Relaxed surfaces of LiScPd2Te2 (I-42d)

Miller indices refer to the conventional cell with roughly a = 6.3 Å, c = 12.6 Å. A slab's termination, or an adsorbate's site, needn't be the most stable one. Unless it was free, the lattice is the bulk crystal's, which may come from another functional.

A (101) slab with H added as an adsorbate (1 H, 8 Li, 16 Pd, 8 Sc and 16 Te atoms), relaxed in RPBE with the first 35 atoms held:
49
Lattice="6.4322 0 0 0 14.3686 0 0 0 26.4035" pbc="T T F"
Pd 4.652 11.963 6.624
Te 3.028 9.892 6.798
Te 0.037 3.037 6.927
Li 0.016 10.054 7.229
Li 2.879 3.153 7.331
Pd 1.594 0.818 7.827
Pd 4.818 7.88 7.793
Te 0.078 12.962 8.233
Te 3.2 5.74 8.274
Sc 0.072 5.622 8.402
Sc 3.217 12.888 8.461
Pd 4.868 3.643 9.157
Pd 1.717 10.79 9.152
Sc 3.247 8.634 9.75
Sc 0.027 1.508 9.758
Te 3.288 1.466 9.841
Te 0.048 8.635 9.786
Pd 4.921 13.678 10.425
Pd 1.624 6.494 10.453
Li 3.224 4.35 11.213
Li 0.056 11.507 11.237
Te 0.041 4.356 11.286
Te 3.298 11.537 11.279
Pd 4.777 9.314 11.938
Pd 1.561 2.168 11.965
Te 3.257 7.126 12.617
Te 0.082 14.314 12.624
Li 0.007 7.132 12.691
Li 3.272 14.344 12.666
Pd 4.84 4.988 13.451
Pd 1.704 12.173 13.479
Te 3.264 2.847 14.117
Te 0.072 10.016 14.063
Sc 3.244 9.974 14.145
Sc 0.031 2.848 14.153
Pd 4.936 0.722 14.808
Pd 1.686 7.831 14.773
Te 0.01 5.736 15.547
Sc 0.039 12.998 15.481
Te 3.337 12.908 15.606
Sc 3.363 5.807 15.685
Pd 4.823 10.682 16.069
Pd 1.686 3.689 16.2
Li 6.086 8.301 16.563
Li 3.622 2.194 17.022
Te 3.265 8.499 16.977
Te 6.366 1.654 17.06
H 3.067 4.312 17.16
Pd 1.567 13.987 17.201

A (101) slab with H added as an adsorbate (1 H, 8 Li, 16 Pd, 8 Sc and 16 Te atoms, net moment 0.7 μB), relaxed in RPBE with the first 35 atoms held:
49
Lattice="6.4322 0 0 0 14.3686 0 0 0 26.4035" pbc="T T F"
Pd 4.652 11.963 6.624
Te 3.028 9.892 6.798
Te 0.037 3.037 6.927
Li 0.016 10.054 7.229
Li 2.879 3.153 7.331
Pd 1.594 0.818 7.827
Pd 4.818 7.88 7.793
Te 0.078 12.962 8.233
Te 3.2 5.74 8.274
Sc 0.072 5.622 8.402
Sc 3.217 12.888 8.461
Pd 4.868 3.643 9.157
Pd 1.717 10.79 9.152
Sc 3.247 8.634 9.75
Sc 0.027 1.508 9.758
Te 3.288 1.466 9.841
Te 0.048 8.635 9.786
Pd 4.921 13.678 10.425
Pd 1.624 6.494 10.453
Li 3.224 4.35 11.213
Li 0.056 11.507 11.237
Te 0.041 4.356 11.286
Te 3.298 11.537 11.279
Pd 4.777 9.314 11.938
Pd 1.561 2.168 11.965
Te 3.257 7.126 12.617
Te 0.082 14.314 12.624
Li 0.007 7.132 12.691
Li 3.272 14.344 12.666
Pd 4.84 4.988 13.451
Pd 1.704 12.173 13.479
Te 3.264 2.847 14.117
Te 0.072 10.016 14.063
Sc 3.244 9.974 14.145
Sc 0.031 2.848 14.153
Pd 1.648 7.835 14.742
Pd 4.917 0.691 14.755
Sc 3.306 5.866 15.506
Sc 0.04 13.004 15.473
Te 6.414 5.751 15.627
Te 3.286 12.909 15.624
Pd 1.633 3.647 16.093
Pd 4.815 10.696 16.062
Li 6.109 8.349 16.589
Te 6.346 1.55 16.992
Te 3.254 8.469 16.958
Li 3.519 1.498 17.12
Pd 1.735 14.055 17.391
H 2.546 0.664 18.539

A (101) slab with H added as an adsorbate (1 H, 8 Li, 16 Pd, 8 Sc and 16 Te atoms), relaxed in RPBE with the first 35 atoms held:
49
Lattice="6.4322 0 0 0 14.3686 0 0 0 26.4035" pbc="T T F"
Pd 4.652 11.963 6.624
Te 3.028 9.892 6.798
Te 0.037 3.037 6.927
Li 0.016 10.054 7.229
Li 2.879 3.153 7.331
Pd 1.594 0.818 7.827
Pd 4.818 7.88 7.793
Te 0.078 12.962 8.233
Te 3.2 5.74 8.274
Sc 0.072 5.622 8.402
Sc 3.217 12.888 8.461
Pd 4.868 3.643 9.157
Pd 1.717 10.79 9.152
Sc 3.247 8.634 9.75
Sc 0.027 1.508 9.758
Te 3.288 1.466 9.841
Te 0.048 8.635 9.786
Pd 4.921 13.678 10.425
Pd 1.624 6.494 10.453
Li 3.224 4.35 11.213
Li 0.056 11.507 11.237
Te 0.041 4.356 11.286
Te 3.298 11.537 11.279
Pd 4.777 9.314 11.938
Pd 1.561 2.168 11.965
Te 3.257 7.126 12.617
Te 0.082 14.314 12.624
Li 0.007 7.132 12.691
Li 3.272 14.344 12.666
Pd 4.84 4.988 13.451
Pd 1.704 12.173 13.479
Te 3.264 2.847 14.117
Te 0.072 10.016 14.063
Sc 3.244 9.974 14.145
Sc 0.031 2.848 14.153
Pd 4.929 0.694 14.769
Pd 1.64 7.904 14.775
H 4.685 7.718 14.924
Sc 3.633 6.32 15.549
Sc 0.017 12.965 15.456
Te 0.135 5.705 15.577
Te 3.282 12.936 15.615
Pd 1.495 3.425 16.137
Pd 4.801 10.765 16.079
Li 5.776 8.289 16.319
Li 3.136 1.351 16.635
Te 6.264 1.451 17.137
Te 3.053 8.742 17.11
Pd 1.457 13.755 17.371

A (101) slab (8 Li, 16 Pd, 8 Sc and 16 Te atoms), relaxed in RPBE with the first 35 atoms held:
48
Lattice="6.4322 0 0 0 14.3686 0 0 0 26.4035" pbc="T T F"
Pd 4.652 11.963 6.624
Te 3.028 9.892 6.798
Te 0.037 3.037 6.927
Li 0.016 10.054 7.229
Li 2.879 3.153 7.331
Pd 1.594 0.818 7.827
Pd 4.818 7.88 7.793
Te 0.078 12.962 8.233
Te 3.2 5.74 8.274
Sc 0.072 5.622 8.402
Sc 3.217 12.888 8.461
Pd 4.868 3.643 9.157
Pd 1.717 10.79 9.152
Sc 3.247 8.634 9.75
Sc 0.027 1.508 9.758
Te 3.288 1.466 9.841
Te 0.048 8.635 9.786
Pd 4.921 13.678 10.425
Pd 1.624 6.494 10.453
Li 3.224 4.35 11.213
Li 0.056 11.507 11.237
Te 0.041 4.356 11.286
Te 3.298 11.537 11.279
Pd 4.777 9.314 11.938
Pd 1.561 2.168 11.965
Te 3.257 7.126 12.617
Te 0.082 14.314 12.624
Li 0.007 7.132 12.691
Li 3.272 14.344 12.666
Pd 4.84 4.988 13.451
Pd 1.704 12.173 13.479
Te 3.264 2.847 14.117
Te 0.072 10.016 14.063
Sc 3.244 9.974 14.145
Sc 0.031 2.848 14.153
Pd 1.651 7.838 14.747
Pd 4.934 0.693 14.752
Sc 6.431 12.962 15.442
Sc 3.288 5.862 15.5
Te 6.416 5.741 15.631
Te 3.292 12.892 15.671
Pd 1.605 3.606 16.107
Pd 4.808 10.669 16.073
Li 6.098 8.332 16.577
Li 3.231 1.425 16.673
Te 3.253 8.449 16.977
Te 6.245 1.591 17.102
Pd 1.432 13.884 17.284
